Relaxed crystal structures

KN5 (Pnma), relaxed in r2SCAN:
{"group": "Pnma", "cell": {"a": 7.902, "b": 6.351, "c": 7.333}, "sites": [["K", "4c", 0.0684, 0.25, 0.1545], ["N", "4c", 0.2254, 0.25, 0.5251], ["N", "8d", 0.0935, 0.1462, 0.7622], ["N", "8d", 0.1752, 0.0818, 0.6162]]}

KN5 (Cmcm), relaxed in r2SCAN:
{"group": "Cmcm", "cell": {"a": 7.853, "b": 7.82, "c": 6.212}, "sites": [["K", "4c", 0, 0.7601, 0.25], ["N", "4c", 0, 0.3842, 0.25], ["N", "8g", 0.1361, 0.2846, 0.25], ["N", "8g", 0.0841, 0.1241, 0.25]]}
